Relaxed structures: amorphous SiO2/HfO2 with an oxide layer of 50% Dy and 50% Zr

Each slab has the added oxide between SiO2 below and HfO2 above. Learned potentials melted, quenched and relaxed it. DFT then relaxed only its middle, for up to 12 steps.

A slab (Dy4Hf24O110Si24Zr4), relaxed in r2SCAN:
166
Lattice="10.5 0 0 0 10.5 0 0 0 29" pbc="T T F"
O 7.251 0.693 5.119
O 0.292 7.362 5.149
O 4.544 0.043 5.202
O 9.718 9.804 5.234
O 3.735 7.748 5.344
O 1.915 9.595 5.274
O 5.562 2.706 5.592
O 0.119 4.393 5.567
Si 0.486 8.895 5.719
Si 3.477 9.357 5.724
Si 5.759 1.071 5.756
O 9.642 1.796 5.849
O 4.323 5.068 5.849
Si 8.717 0.44 5.851
Si 0.344 5.976 6.046
Si 3.5 6.407 6.306
Si 5.507 4.121 6.464
O 1.92 6.02 6.524
Si 10.071 3.192 6.561
O 6.832 5.11 6.596
O 9.479 6.137 6.976
O 8.721 3.647 7.326
O 8.28 10.356 7.322
O 5.866 0.78 7.352
O 0.529 8.757 7.353
O 3.595 9.379 7.353
Si 8.234 5.179 7.463
O 4.152 6.838 7.733
O 6.113 8.684 7.738
O 0.654 3.058 7.778
O 5.189 3.599 7.972
Si 6.819 10.139 8.005
Si 4.563 8.34 8.157
O 0.574 0.648 8.349
Si 0.458 9.596 8.725
O 7.51 5.305 8.909
Si 0.657 2.118 9.117
Si 6.125 4.331 9.206
O 9.597 9.115 9.511
O 6.708 10.431 9.605
O 5.021 5.375 9.72
O 4.46 8.143 9.752
O 1.651 9.293 9.827
O 2.104 2.317 9.893
O 9.972 2.353 10.17
O 6.699 3.326 10.289
O 4.47 1.244 10.401
Si 4.644 6.691 10.499
Si 5.758 0.376 10.842
Si 3.087 1.787 11.059
Si 9.553 8.71 11.074
O 3.242 6.31 11.219
O 10.07 7.176 11.271
Si 1.628 9.658 11.417
Dy 8.417 3.024 11.505
O 5.772 6.905 11.617
O 2.343 0.536 11.801
O 8.115 8.835 11.751
O 5.277 9.66 11.803
O 6.752 1.196 11.869
O 0.058 9.729 11.865
O 3.432 2.844 12.266
O 2.263 8.484 12.309
O 9.334 4.839 12.403
Si 2.599 6.936 12.52
Si 10.133 6.193 12.559
Zr 6.491 8.357 12.645
O 1.281 6.009 12.902
Si 6.665 1.347 13.508
O 7.906 2.304 13.741
Si 3.942 2.877 13.827
O 3.423 6.893 13.912
O 5.17 1.796 13.985
O 9.8 7.003 13.958
O 6.66 6.815 14.1
O 6.751 10.25 14.106
O 4.588 4.319 14.277
O 2.688 2.578 14.823
Zr 5.024 6.074 15.027
Dy 1.262 6.427 15.215
Dy 8.385 6.245 15.444
O 0.043 4.684 15.65
O 5.234 8.635 15.6
O 8.076 8.678 15.642
Si 6.637 9.514 15.587
O 1.57 8.816 15.691
Dy 0.816 2.714 15.772
Zr 10.018 9.275 16.26
O 10.297 0.774 16.359
O 3.33 6.497 16.42
O 6.439 5.891 16.526
Hf 3.354 8.56 16.635
O 6.625 0.126 16.729
O 10.156 7.177 16.68
O 1.387 2.374 18.009
O 4.111 9.939 17.994
O 2.016 7.868 18.114
O 9.101 9.735 18.052
O 8.44 4.842 18.238
O 4.827 7.499 18.249
O 8.357 2.02 18.296
O 4.766 2.072 18.302
Zr 6.56 1.122 18.43
O 4.772 4.911 18.425
O 1.352 5.201 18.354
O 8.218 7.316 18.371
O 1.369 10.321 18.399
Hf 10.153 1.002 18.544
Hf 9.976 6.181 18.5
Hf 6.509 6.211 18.565
Hf 2.997 1.076 18.673
Hf 3.166 6.227 18.673
Hf 8.363 3.565 19.811
Hf 1.325 3.719 19.807
O 10.257 7.704 19.835
Hf 4.821 8.835 19.804
Hf 8.404 8.774 19.775
Hf 1.454 8.874 19.834
Hf 4.828 3.554 19.862
O 6.633 10.245 19.926
O 6.59 2.52 20.037
O 10.178 2.497 19.98
O 3 2.496 20.097
O 6.537 7.756 20.087
O 6.65 5.002 20.248
O 3.174 7.676 20.242
O 3.063 4.978 20.317
O 10.083 5 20.277
O 3.151 10.308 20.304
O 10.062 10.268 20.289
O 1.362 3.875 21.938
O 4.862 3.873 21.936
O 8.359 3.876 21.939
O 1.363 9.126 21.936
O 4.86 9.122 21.937
O 8.359 9.125 21.934
O 4.861 1.149 22.132
O 1.362 1.152 22.131
O 8.361 1.151 22.131
O 1.36 6.401 22.13
O 4.861 6.398 22.131
O 8.36 6.4 22.131
Hf 3.11 0.035 22.422
Hf 6.61 0.035 22.422
Hf 10.111 0.038 22.418
Hf 3.11 5.284 22.42
Hf 6.61 5.284 22.422
Hf 10.11 5.286 22.422
Hf 1.362 2.621 23.522
Hf 4.862 2.619 23.52
Hf 8.361 2.62 23.522
Hf 1.362 7.871 23.518
Hf 4.861 7.868 23.52
Hf 8.361 7.871 23.518
O 3.111 1.471 23.949
O 6.612 1.47 23.948
O 10.111 1.472 23.946
O 3.112 3.912 23.893
O 6.609 3.911 23.894
O 10.111 3.914 23.895
O 3.11 6.72 23.945
O 6.611 6.721 23.947
O 10.111 6.723 23.946
O 3.11 9.161 23.894
O 6.611 9.162 23.893
O 10.11 9.164 23.888

A slab (Dy4Hf24O110Si24Zr4), relaxed in r2SCAN:
166
Lattice="10.5 0 0 0 10.5 0 0 0 29" pbc="T T F"
O 6.674 5.241 5.061
O 9.338 4.465 5.201
O 5.724 2.921 5.305
O 8.583 6.984 5.29
O 5.652 0.36 5.434
O 3.814 4.537 5.516
O 0.122 8.522 5.532
O 7.84 9.416 5.528
O 0.932 2.723 5.577
Si 8.158 5.497 5.69
O 5.369 8.294 5.681
O 1.144 0.239 5.775
Si 5.435 4.437 5.759
O 3.397 1.702 5.868
O 3.029 6.829 5.897
Si 9.041 8.372 5.946
Si 5.002 1.686 6.051
Si 6.322 9.556 6.094
Si 0.051 3.935 6.155
Si 1.845 1.586 6.277
O 1.177 5.092 6.377
O 2.973 9.179 6.422
Si 1.333 9.261 6.379
Si 2.759 5.348 6.478
Si 4.019 7.942 6.512
O 5.596 4.886 7.322
O 8.157 5.403 7.318
O 9.838 3.473 7.55
O 5.412 1.902 7.596
O 8.956 8.503 7.568
O 6.14 9.698 7.712
O 1.737 1.59 7.897
O 4.577 7.365 7.949
O 0.969 8.95 7.936
O 3.217 5.222 8.061
Si 8.679 4.283 8.368
Si 4.744 5.787 8.374
O 9.903 0.354 8.63
Si 9.995 9.21 8.581
O 7.448 3.324 8.826
Si 6.208 2.321 8.947
Si 0.881 0.975 9.122
Si 5.957 10.068 9.255
O 4.396 10.35 9.527
O 6.763 0.939 9.576
O 9.053 4.971 9.808
O 5.22 5.658 9.888
O 1.764 10.282 9.863
O 5.22 3.039 10.008
O 9.487 8.721 10.035
O 0.764 2.147 10.223
O 6.637 8.962 10.247
Si 3.212 10.287 10.663
Si 5.407 4.38 10.894
Si 8.118 8.545 10.905
O 7.909 6.964 11.108
Si 8.308 5.408 11.211
O 3.007 1.21 11.471
O 6.922 4.54 11.492
Si 1.489 1.802 11.653
O 3.694 9.168 11.678
O 4.237 4.346 11.991
O 8.123 9.456 12.239
O 0.487 0.775 12.38
O 1.723 3.19 12.422
O 2.022 5.72 12.489
O 9.201 5.192 12.553
Si 2.813 4.337 12.762
Dy 5.553 9.102 12.794
O 10.409 8.046 12.88
Zr 9.977 9.875 13.333
Zr 0.451 6.279 13.5
O 6.34 7.409 13.74
O 8.421 1.871 14.135
O 6.224 0.283 14.171
O 3.061 4.142 14.355
Dy 8.164 4.064 14.37
O 6.04 4.044 14.454
O 4.189 8.912 14.614
Si 7.661 0.665 14.819
O 10.35 4.784 14.921
O 0.673 10.238 14.919
O 1.51 7.133 14.992
O 8.584 9.811 15.032
Si 6.325 7.108 15.298
Zr 4.606 4.157 15.629
O 7.598 6.167 15.68
O 4.869 6.395 15.741
Hf 3.151 7.71 15.775
Dy 4.929 0.034 15.916
O 4.633 2.196 16.296
Hf 0.979 3.937 16.28
O 6.46 8.457 16.327
O 7.349 0.839 16.479
O 2.18 2.247 16.457
Hf 0.992 0.611 16.552
O 10.201 2.225 16.551
O 7.923 3.622 16.712
O 2.543 5.155 16.715
O 2.732 9.663 16.663
Zr 8.172 9.232 17.187
Dy 8.408 5.615 17.612
Hf 8.453 2.091 17.688
O 9.845 0.077 17.839
O 10.315 4.51 17.843
O 3.434 7.521 17.912
O 4.635 4.082 17.99
O 9.303 7.694 17.975
O 4.586 0.38 18.128
Hf 3.54 2.246 18.073
Hf 3.178 5.603 18.598
O 1.971 0.768 18.671
Hf 3.149 9.365 18.692
O 7.223 9.939 18.743
O 2.207 3.616 18.97
O 7.067 5.272 19.145
O 6.984 2.228 19.212
O 1.472 6.075 19.516
O 1.395 8.958 19.517
Hf 0.252 0.284 19.703
Hf 5.845 0.482 19.732
Hf 5.805 4.017 19.716
Hf 0.454 4.181 19.711
Hf 10.454 7.496 19.708
O 9.948 2.239 19.814
O 4.476 2.167 20.06
O 4.365 5.471 20.191
O 9.579 5.706 20.187
O 4.446 9.438 20.193
O 9.539 9.264 20.267
O 0.358 0.473 21.831
O 5.606 0.465 21.827
O 0.352 3.982 21.828
O 5.6 3.968 21.822
O 0.36 7.487 21.839
O 5.608 7.463 21.83
O 3.077 0.471 22.023
O 8.327 0.472 22.027
O 3.071 3.971 22.015
O 8.324 3.978 22.021
O 3.078 7.474 22.026
O 8.33 7.476 22.034
Hf 4.188 2.222 22.304
Hf 9.437 2.227 22.308
Hf 4.191 5.721 22.305
Hf 9.442 5.726 22.318
Hf 4.193 9.222 22.31
Hf 9.446 9.226 22.322
Hf 1.604 0.475 23.416
Hf 6.853 0.47 23.415
Hf 1.603 3.975 23.411
Hf 6.849 3.97 23.41
Hf 1.609 7.476 23.421
Hf 6.854 7.469 23.418
O 0.303 2.234 23.782
O 2.747 2.226 23.833
O 5.552 2.221 23.78
O 7.994 2.223 23.833
O 0.311 5.73 23.791
O 2.753 5.721 23.832
O 5.556 5.714 23.783
O 7.999 5.719 23.842
O 0.309 9.234 23.802
O 2.752 9.227 23.839
O 5.557 9.218 23.788
O 7.999 9.223 23.844

A slab (Dy4Hf24O110Si24Zr4), relaxed in r2SCAN:
166
Lattice="10.5 0 0 0 10.5 0 0 0 29" pbc="T T F"
O 9.456 5.36 5.19
O 6.75 5.894 5.211
O 4.896 7.964 5.185
O 4.37 0.25 5.486
O 0.571 7.324 5.486
O 1.628 4.806 5.572
O 4.18 5.397 5.643
O 2.514 9.02 5.587
Si 5.356 6.507 5.804
O 3.513 2.834 5.931
Si 0.357 5.767 5.925
Si 4.083 9.208 5.91
O 0.042 10.028 5.94
O 6.089 2.103 5.952
Si 8.049 5.33 6.016
Si 1.043 8.726 6.146
Si 3.06 4.377 6.244
Si 4.574 1.642 6.304
O 7.927 3.803 6.525
O 8.487 1.21 6.721
Si 7.349 2.369 6.933
Si 9.803 0.37 7.144
O 8.207 6.273 7.337
O 5.62 6.753 7.387
O 0.142 5.611 7.546
O 4.476 9.098 7.491
O 1.114 8.47 7.739
O 0.369 1.413 7.848
O 4.504 1.344 7.909
O 2.906 4.525 7.868
Si 4.758 7.742 8.325
O 9.441 9.755 8.273
O 6.78 2.412 8.469
Si 9.351 6.058 8.451
O 3.315 7.041 8.491
Si 0.017 8.71 8.896
Si 5.53 1.506 9.127
Si 3.459 5.494 9.062
O 9.629 7.428 9.215
Si 0.199 2.136 9.322
O 4.982 5.069 9.519
O 0.706 3.65 9.736
O 9.157 5.095 9.705
O 5.455 8.089 9.714
O 9.118 2.16 9.765
O 5.821 0.147 9.966
O 4.846 2.546 10.113
O 1.119 1.264 10.301
O 0.7 9.066 10.295
O 2.745 5.474 10.501
Si 5.449 3.944 10.604
O 7.051 3.832 10.659
Si 10.302 4.584 10.737
Si 5.334 9.294 10.812
Si 8.262 2.851 10.989
O 3.809 9.387 11.385
O 0.613 5.593 11.691
Si 1.63 1.535 11.814
O 9.344 3.786 11.799
Si 0.241 9.39 11.796
O 9.294 10.063 11.825
O 3.142 2.027 11.899
O 7.825 1.698 12.01
Si 2.231 5.62 12.015
O 4.907 4.078 12.114
O 6.247 8.852 12.066
O 1.447 10.446 12.308
O 0.759 2.457 12.748
O 0.464 8.201 12.823
Si 8.574 0.557 12.871
Si 3.746 3.205 12.889
O 2.635 6.951 12.867
O 2.602 4.397 13.004
Hf 2.788 8.982 13.05
O 7.444 10.439 13.811
O 9.558 1.085 14.051
Zr 6.239 8.847 14.108
O 4.175 2.457 14.2
Zr 10.039 3.289 14.22
O 4.309 9.464 14.178
O 8.203 3.719 14.524
O 10.483 5.235 14.663
Zr 0.809 7.101 14.651
O 1.564 9.56 14.757
O 6.638 7.216 15.17
Dy 4.368 0.835 15.613
Dy 8.287 5.676 15.612
O 9.661 7.543 15.628
Dy 7.845 1.174 15.732
O 2.277 7.194 15.891
O 6.235 9.913 15.935
Zr 0.611 0.321 15.986
O 10 2.372 16.111
O 2.313 1.546 16.182
O 5.994 2.267 16.24
O 9.226 10.067 16.565
Dy 5.955 8.122 17.288
O 8.484 4.501 17.456
O 3.992 9.227 17.548
O 1.043 9.343 17.508
Hf 9.652 8.258 17.561
O 4.343 6.632 17.742
O 7.95 7.094 17.716
Hf 2.58 7.765 17.803
O 4.276 1.252 17.901
O 0.633 6.858 17.935
O 0.64 1.295 18.029
O 7.837 1.71 18
Hf 2.457 2.399 18.007
Hf 5.822 2.619 18.155
Hf 9.642 2.873 18.208
O 1.075 3.879 18.258
O 3.958 3.747 18.4
O 6.234 9.543 19.023
O 6.3 4.327 19.099
Hf 7.916 5.602 19.238
Hf 4.537 5.488 19.334
O 9.441 9.468 19.252
Hf 4.285 10.313 19.314
Hf 7.832 0.245 19.441
Hf 0.63 5.512 19.41
Hf 0.831 10.385 19.436
O 2.526 9.221 19.614
O 9.484 4.243 19.706
O 2.577 6.358 19.686
O 2.525 1.35 19.789
O 6.119 6.709 19.84
O 6.022 1.442 19.863
O 9.539 1.486 19.901
O 9.537 6.77 19.884
O 0.806 0.262 21.489
O 4.316 0.262 21.49
O 7.807 0.261 21.493
O 0.806 5.513 21.489
O 4.313 5.513 21.491
O 7.807 5.51 21.493
O 0.806 2.786 21.682
O 4.309 2.788 21.684
O 7.806 2.786 21.69
O 0.808 8.037 21.681
O 4.311 8.037 21.685
O 7.809 8.036 21.687
Hf 2.558 1.673 21.973
Hf 6.057 1.67 21.978
Hf 9.556 1.671 21.976
Hf 2.559 6.923 21.973
Hf 6.059 6.921 21.977
Hf 9.557 6.922 21.975
Hf 0.807 4.257 23.071
Hf 4.308 4.257 23.073
Hf 7.807 4.256 23.076
Hf 0.81 9.507 23.072
Hf 4.312 9.507 23.074
Hf 7.81 9.506 23.076
O 2.559 0.3 23.442
O 9.558 0.299 23.448
O 2.557 5.549 23.443
O 9.556 5.549 23.447
O 6.058 0.297 23.452
O 2.556 3.109 23.497
O 6.055 3.106 23.503
O 9.558 3.109 23.5
O 6.057 5.547 23.45
O 2.559 8.359 23.498
O 6.06 8.356 23.503
O 9.561 8.359 23.499

A slab (Dy4Hf24O110Si24Zr4), relaxed in r2SCAN:
166
Lattice="10.5 0 0 0 10.5 0 0 0 29" pbc="T T F"
O 3.771 7.743 5.227
O 9.585 5.311 5.33
O 9.933 0.17 5.505
O 9.465 2.635 5.453
O 1.26 6.575 5.504
O 5.697 9.625 5.508
O 1.648 9.165 5.605
O 7.476 1.032 5.868
Si 2.315 7.725 5.923
O 9.752 8.157 5.883
O 6.062 6.858 5.998
Si 5.131 8.196 6.014
Si 10.224 6.617 6.068
Si 9.016 1.282 6.221
O 4.958 1.707 6.204
Si 0.182 9.459 6.221
Si 6.038 0.501 6.33
Si 9.757 3.975 6.258
O 5.662 4.224 6.572
O 0.708 3.971 6.976
Si 4.71 3.021 7.142
O 3.136 3.356 7.17
Si 5.891 5.716 7.172
O 8.655 4.036 7.447
O 2.402 7.455 7.533
O 9.818 6.382 7.64
O 4.741 8.423 7.585
O 9.345 1.273 7.842
O 0.458 9.829 7.797
O 6.136 0.165 7.89
Si 1.774 3.389 8.041
O 4.539 5.926 8.064
O 7.151 5.95 8.161
Si 8.667 5.42 8.281
Si 3.788 7.325 8.34
O 1.317 1.88 8.472
Si 0.189 0.711 8.63
O 5.104 2.772 8.686
Si 5.584 1.18 9.102
O 1.778 4.36 9.322
O 4.3 0.528 9.873
O 8.792 5.159 9.879
O 3.962 7.452 9.983
O 9.156 8.225 10.111
O 10.492 0.516 10.196
O 6.788 1.395 10.167
O 6.299 6.084 10.7
Si 2.214 4.934 10.763
O 3.843 4.974 10.79
Si 4.73 6.324 10.972
Si 7.614 5.194 11.053
O 1.563 6.396 11.072
Zr 10.135 7.36 11.277
O 7.032 3.717 11.4
Si 3.879 0.691 11.463
Si 0.791 0.287 11.58
O 2.251 1.05 11.563
Si 6.556 2.162 11.576
O 1.009 9.177 11.754
O 1.738 3.901 11.931
O 4.975 1.866 11.976
O 8.558 5.985 12.132
O 4.003 9.826 12.286
O 4.528 6.777 12.519
Dy 2.788 8.161 12.63
O 10.249 0.867 12.728
O 7.548 1.562 12.711
O 10.071 7.662 13.4
Si 8.835 1.013 13.534
Si 1.39 4.186 13.47
O 10.313 4.415 13.735
O 2.207 5.595 13.881
O 8.373 9.937 13.937
O 7.05 4.965 14.018
Hf 8.846 5.781 14.208
Si 9.427 8.726 14.42
O 1.817 3.05 14.545
Dy 4.95 5.57 14.519
O 8.956 1.963 14.837
O 4.755 3.431 14.842
O 2.395 7.946 14.896
O 8.279 7.711 15.066
Si 1.901 6.437 15.292
O 5.117 8.526 15.402
O 10.39 9.532 15.393
O 3.111 0.493 15.622
Dy 6.944 3.232 15.567
O 0.374 6.175 15.738
Zr 6.875 9.234 15.826
Hf 3.394 2.428 15.904
O 6.342 0.675 15.954
Dy 10.485 3.152 15.991
O 8.823 4.737 16.008
O 6.037 5.24 16.344
O 3.029 5.824 16.291
Zr 3.412 9.268 16.411
O 2.075 3.19 17.178
Hf 10.246 10.137 17.316
O 0.272 1.51 17.475
O 4.761 2.331 17.521
O 7.026 8.004 17.501
O 8.144 10.232 17.522
O 7.671 2.534 17.593
Zr 9.693 6.016 17.582
O 9.646 8.044 17.638
O 1.675 9.223 17.713
O 4.406 7.447 17.878
O 4.576 10.088 17.918
Hf 6.356 0.93 18.009
Hf 6.21 6.203 17.99
O 10.151 4.092 18.283
O 1.076 6.405 18.287
Hf 3.003 5.936 18.377
O 7.912 5.308 18.638
O 4.848 4.998 18.87
Hf 1.097 2.779 19.06
Hf 8.179 8.73 19.209
Hf 8.281 3.377 19.269
Hf 0.839 8.178 19.331
Hf 4.297 3.133 19.357
O 2.526 4.305 19.445
Hf 4.834 8.721 19.419
O 9.999 9.765 19.38
O 6.503 9.971 19.529
O 6.273 2.283 19.736
O 2.784 1.8 19.785
O 6.304 7.375 19.842
O 2.837 7.502 19.822
O 9.754 2.156 19.863
O 9.611 7.172 19.878
O 1.012 3.24 21.463
O 4.518 3.239 21.457
O 8.016 3.24 21.46
O 1.017 8.49 21.473
O 4.519 8.491 21.473
O 8.02 8.493 21.474
O 1.016 0.713 21.66
O 4.517 0.711 21.659
O 8.017 0.712 21.667
O 1.018 5.965 21.661
O 4.518 5.965 21.656
O 8.017 5.967 21.661
Hf 2.767 1.829 21.943
Hf 6.266 1.827 21.945
Hf 9.766 1.83 21.949
Hf 2.768 7.082 21.954
Hf 6.267 7.082 21.953
Hf 9.768 7.083 21.955
Hf 1.016 4.493 23.047
Hf 4.517 4.492 23.041
Hf 8.015 4.491 23.045
Hf 1.017 9.747 23.056
Hf 4.516 9.746 23.056
Hf 8.017 9.744 23.06
O 2.768 3.2 23.412
O 6.265 3.198 23.414
O 9.763 3.2 23.42
O 6.268 8.45 23.429
O 2.767 8.452 23.427
O 9.77 8.452 23.43
O 2.767 0.396 23.477
O 6.263 0.393 23.481
O 9.768 0.395 23.481
O 2.768 5.64 23.474
O 6.264 5.639 23.474
O 9.766 5.64 23.475

A slab (Dy4Hf24O110Si24Zr4), relaxed in r2SCAN:
166
Lattice="10.5 0 0 0 10.5 0 0 0 29" pbc="T T F"
O 0.125 0.099 5.212
O 0.422 7.996 5.269
O 2.744 9.601 5.418
O 8.546 9.056 5.515
O 8.246 1.367 5.636
Si 1.164 9.407 5.677
O 7.656 3.997 5.82
O 8.871 6.288 5.779
Si 9.131 0.048 5.918
Si 9.46 7.758 5.999
O 4.395 0.877 6.368
O 6.388 6.367 6.355
O 4.925 8.612 6.433
Si 7.792 2.586 6.626
Si 7.702 5.45 6.555
Si 3.871 9.848 6.603
O 3.899 6.18 7.076
Si 5.206 7.167 7.116
O 3.931 3.467 7.18
O 6.352 2.299 7.279
O 1.158 9.436 7.289
Si 4.771 2.083 7.411
O 9.299 10.493 7.548
O 9.624 7.905 7.635
O 8.867 2.793 7.837
Si 3.706 4.853 8.011
Si 10.282 9.322 8.095
O 7.91 5.144 8.16
O 3.472 9.816 8.191
O 2.251 5.004 8.71
O 5.641 7.363 8.681
O 4.45 1.598 8.925
Si 8.786 3.986 8.948
O 10.176 4.721 9.146
O 4.862 4.932 9.168
Si 3.811 0.219 9.488
O 0.16 9.491 9.62
Si 1.139 4.492 9.725
O 1.266 2.897 9.918
Si 5.478 6.272 9.885
O 2.526 0.616 10.38
O 8.099 3.577 10.397
O 4.856 9.932 10.444
O 4.29 6.889 10.812
O 6.648 5.598 10.879
Si 2.072 2.031 11.013
O 1.212 5.412 11.048
O 9.704 7.561 11.096
O 6.752 8.085 11.109
Si 10.149 9.124 11.104
O 8.881 10.14 11.376
O 3.302 2.914 11.53
Si 7.017 4.095 11.516
Si 5.837 9.293 11.516
O 5.769 3.26 11.992
O 1.087 1.866 12.287
Dy 8.181 6.927 12.283
O 0.712 9.377 12.269
Si 4.044 7.042 12.384
Si 1.422 5.959 12.518
O 6.564 10.36 12.468
O 2.458 7.23 12.633
O 4.843 8.513 12.769
Si 8.174 10.202 12.842
O 7.712 4.53 13.014
Zr 4.106 3.714 13.131
O 4.623 5.776 13.167
O 2.145 4.73 13.339
O 0.179 6.28 13.534
O 8.542 8.709 13.515
O 8.655 0.874 13.786
Si 1.341 2.046 13.851
Dy 0.306 8.913 14.247
O 2.875 2.373 14.379
Si 4.922 9.122 14.42
O 3.752 10.199 14.36
O 1.003 0.662 14.62
O 0.303 3.116 14.559
Si 7.104 4.319 14.617
O 5.487 3.999 14.752
Hf 1.021 4.974 15.13
O 4.734 7.7 15.127
O 6.198 9.822 15.111
O 7.175 5.877 15.173
Dy 9.422 1.546 15.624
O 7.855 3.282 15.597
O 2.847 5.517 15.781
Zr 2.789 0.433 15.932
Zr 4.863 5.902 15.941
O 1.77 9.185 16.017
O 9.564 9.729 16.017
O 0.297 6.6 16.218
Dy 8.611 6.683 16.712
O 0.916 4.247 17.049
Hf 6.053 9.951 17.096
O 4.139 9.717 17.178
O 0.882 1.075 17.258
O 7.04 8.147 17.404
Hf 0.417 9.574 17.409
O 3.388 1.696 17.541
O 5.777 4.82 17.508
O 4.018 6.848 17.645
O 8.588 1.621 17.743
Hf 2.011 6.172 17.724
O 6.002 1.339 17.793
O 8.484 4.798 17.875
Hf 7.042 3.134 18.022
Zr 1.849 2.838 18.227
O 9.456 8.164 18.264
O 3.037 4.548 18.362
O 1.724 8.141 18.503
Hf 3.969 8.328 19.23
O 5.693 9.532 19.207
Hf 4.419 1.313 19.339
Hf 4.701 5.142 19.338
O 0.554 5.977 19.263
Hf 7.279 8.204 19.395
Hf 9.466 1.152 19.474
O 0.193 2.874 19.451
O 5.526 3.198 19.455
Hf 9.584 4.614 19.493
O 0.222 10.061 19.463
O 5.728 6.91 19.647
Hf 0.1 7.91 19.815
O 2.953 2.59 19.945
O 8.175 3.021 19.894
O 3.235 10.112 19.922
O 3.133 6.553 19.99
O 8.535 6.584 20.018
O 8.158 10.026 19.987
O 4.293 1.255 21.578
O 9.545 1.256 21.589
O 4.293 4.762 21.583
O 9.544 4.758 21.59
O 4.292 8.255 21.58
O 9.545 8.253 21.59
O 1.766 1.255 21.776
O 7.017 1.256 21.779
O 1.763 4.758 21.77
O 7.018 4.757 21.78
O 1.763 8.252 21.776
O 7.017 8.256 21.782
Hf 2.882 3.007 22.058
Hf 8.135 3.006 22.07
Hf 2.883 6.506 22.062
Hf 8.135 6.508 22.073
Hf 2.881 10.004 22.059
Hf 8.133 10.006 22.072
Hf 0.3 1.254 23.171
Hf 5.543 1.255 23.164
Hf 0.301 4.755 23.171
Hf 5.547 4.756 23.167
Hf 0.298 8.253 23.174
Hf 5.542 8.255 23.168
O 4.25 3.007 23.532
O 9.505 3.006 23.544
O 4.249 6.515 23.541
O 4.25 10.007 23.533
O 9.506 10.007 23.543
O 1.447 3.008 23.587
O 6.691 3.006 23.591
O 1.447 6.501 23.594
O 6.691 6.504 23.595
O 9.502 6.512 23.55
O 1.448 10.003 23.593
O 6.692 10.006 23.596
